Relaxed structures: Fm-3m LiI(100) on R-3m KNdTe2(10-14)

5 cells of LiI(100) on 2 of KNdTe2(10-14), with [031] along [1-210]; the film is strained by +2.7% and −2.6% in the plane and +0.3% along its normal. The learned potential PET-MAD placed the film on the substrate, for up to three pairs of terminations. DFT then relaxed up to 6 Å on each side of the interface, with the rest of the substrate held and the rest of the film rigid, and the same atoms of each slab alone.

The interface (35 I, 14 K, 35 Li, 14 Nd and 28 Te atoms), relaxed in r2SCAN+rVV10:
126
Lattice="9.1912 0 0 0 9.6962 0 0 0 56" pbc="T T F"
Te 2.303 8.787 7.076
Te 6.899 8.787 7.076
K 0.006 6.153 7.245
K 4.601 6.153 7.245
Te 2.299 3.461 7.402
Te 6.895 3.461 7.402
Nd 0.003 1.187 7.486
Nd 4.599 1.187 7.486
Te 4.595 1.319 10.617
Te 9.19 1.319 10.617
Nd 2.298 3.588 10.638
Nd 6.893 3.588 10.638
K 2.298 8.402 10.628
K 6.894 8.402 10.628
Te 4.591 5.808 10.77
Te 9.187 5.808 10.77
Te 2.298 3.623 13.894
Te 6.893 3.623 13.894
K 0 0.984 14.035
K 4.596 0.984 14.035
Nd 0 5.832 14.035
Nd 4.596 5.832 14.035
Te 2.298 8.041 14.175
Te 6.893 8.041 14.175
Te 0 5.801 17.225
Te 4.596 5.801 17.225
K 2.298 3.162 17.366
K 6.893 3.162 17.366
Nd 2.298 8.01 17.366
Nd 6.893 8.01 17.366
Te 0 0.523 17.506
Te 4.596 0.523 17.506
Te 2.298 7.979 20.556
Te 6.893 7.979 20.556
Nd 0 0.492 20.697
Nd 4.596 0.492 20.697
K 0 5.34 20.697
K 4.596 5.34 20.697
Te 2.298 2.701 20.837
Te 6.893 2.701 20.837
Te 0.013 0.479 23.905
Te 4.603 0.491 23.911
Nd 2.308 2.677 24.029
Nd 6.909 2.668 24.038
K 6.886 7.569 24.026
Te 0.004 4.923 24.111
Te 4.616 4.887 24.094
K 2.324 7.556 24.064
Te 2.287 2.764 27.183
Te 6.964 2.756 27.223
Nd 4.624 4.906 27.206
Nd 9.186 5.005 27.196
K 4.587 0.096 27.522
K 9.187 0.093 27.517
Te 2.333 7.03 27.529
Te 6.832 7.136 27.452
Li 6.406 7.273 30.241
Li 2.498 6.049 30.273
I 4.973 4.493 30.552
I 7.099 0.463 30.846
I 8.928 6.047 30.811
I 1.468 2.378 31.067
Li 7.953 3.292 31.096
I 3.443 8.526 31.058
Li 4.195 1.668 31.281
Li 0.737 9.445 31.386
Li 7.027 0.412 33.919
Li 1.537 2.579 33.938
I 6.167 7.269 33.949
I 4.321 1.55 34.035
I 7.891 3.418 33.951
I 2.463 5.383 33.98
Li 8.897 6.254 33.969
Li 3.43 8.223 33.975
Li 5.178 4.518 34.132
I 0.6 9.187 34.072
I 7.048 0.517 36.983
Li 4.29 1.487 36.983
I 1.533 2.456 36.983
Li 7.967 3.426 36.983
I 5.21 4.396 36.983
Li 2.452 5.365 36.983
I 8.886 6.335 36.983
Li 6.129 7.304 36.983
I 3.371 8.274 36.983
Li 0.614 9.244 36.983
Li 7.048 0.517 39.976
I 4.29 1.487 39.976
Li 1.533 2.456 39.976
I 7.967 3.426 39.976
Li 5.21 4.396 39.976
I 2.452 5.365 39.976
Li 8.886 6.335 39.976
I 6.129 7.304 39.976
Li 3.371 8.274 39.976
I 0.614 9.244 39.976
I 7.048 0.517 42.969
Li 4.29 1.487 42.969
I 1.533 2.456 42.969
Li 7.967 3.426 42.969
I 5.21 4.396 42.969
Li 2.452 5.365 42.969
I 8.886 6.335 42.969
Li 6.129 7.304 42.969
I 3.371 8.274 42.969
Li 0.614 9.244 42.969
I 4.296 1.483 45.889
I 7.973 3.422 45.889
I 2.458 5.362 45.889
I 6.135 7.301 45.889
I 0.62 9.24 45.889
Li 7.064 0.53 46.02
Li 1.55 2.47 46.02
Li 5.226 4.409 46.02
Li 8.903 6.348 46.02
Li 3.388 8.287 46.02
Li 4.294 1.495 48.683
Li 7.97 3.434 48.683
Li 2.455 5.374 48.683
Li 6.132 7.313 48.683
Li 0.617 9.252 48.683
I 7.05 0.517 48.952
I 1.535 2.456 48.952
I 5.211 4.396 48.952
I 8.888 6.335 48.952
I 3.373 8.274 48.952

The strained slab of Fm-3m LiI(100) alone (35 I and 35 Li atoms), relaxed in r2SCAN+rVV10:
70
Lattice="9.1912 0 0 0 9.6962 0 0 0 32" pbc="T T F"
I 7.068 0.534 7.024
I 1.556 2.473 7.024
I 5.234 4.411 7.027
I 8.907 6.354 7.025
I 3.394 8.283 7.02
Li 4.333 1.556 7.297
Li 8.009 3.459 7.301
Li 2.484 5.416 7.299
Li 6.159 7.327 7.298
Li 0.645 9.268 7.296
Li 7.075 0.514 9.934
Li 1.564 2.488 9.946
Li 3.397 8.284 9.934
Li 5.234 4.386 9.959
Li 8.913 6.349 9.962
I 4.32 1.5 10.093
I 7.995 3.441 10.095
I 2.481 5.377 10.094
I 6.156 7.32 10.096
I 0.644 9.257 10.092
I 7.07 0.534 13.011
Li 4.313 1.504 13.011
I 1.555 2.473 13.011
Li 7.989 3.443 13.011
I 5.232 4.413 13.011
Li 2.474 5.382 13.011
I 8.908 6.352 13.011
Li 6.151 7.322 13.011
I 3.394 8.291 13.011
Li 0.636 9.261 13.011
Li 7.07 0.534 16.004
I 4.313 1.504 16.004
Li 1.555 2.473 16.004
I 7.989 3.443 16.004
Li 5.232 4.413 16.004
I 2.474 5.382 16.004
Li 8.908 6.352 16.004
I 6.151 7.322 16.004
Li 3.394 8.291 16.004
I 0.636 9.261 16.004
I 7.07 0.534 18.997
Li 4.313 1.504 18.997
I 1.555 2.473 18.997
Li 7.989 3.443 18.997
I 5.232 4.413 18.997
Li 2.474 5.382 18.997
I 8.908 6.352 18.997
Li 6.151 7.322 18.997
I 3.394 8.291 18.997
Li 0.636 9.261 18.997
I 4.319 1.5 21.917
I 7.995 3.439 21.917
I 2.481 5.378 21.917
I 6.157 7.318 21.917
I 0.642 9.257 21.917
Li 7.087 0.547 22.048
Li 1.572 2.487 22.048
Li 5.248 4.426 22.048
Li 8.925 6.365 22.048
Li 3.41 8.305 22.048
Li 4.316 1.512 24.711
Li 7.993 3.451 24.711
Li 2.478 5.391 24.711
Li 6.154 7.33 24.711
Li 0.64 9.269 24.711
I 7.072 0.534 24.98
I 1.557 2.473 24.98
I 5.234 4.413 24.98
I 8.91 6.352 24.98
I 3.395 8.291 24.98
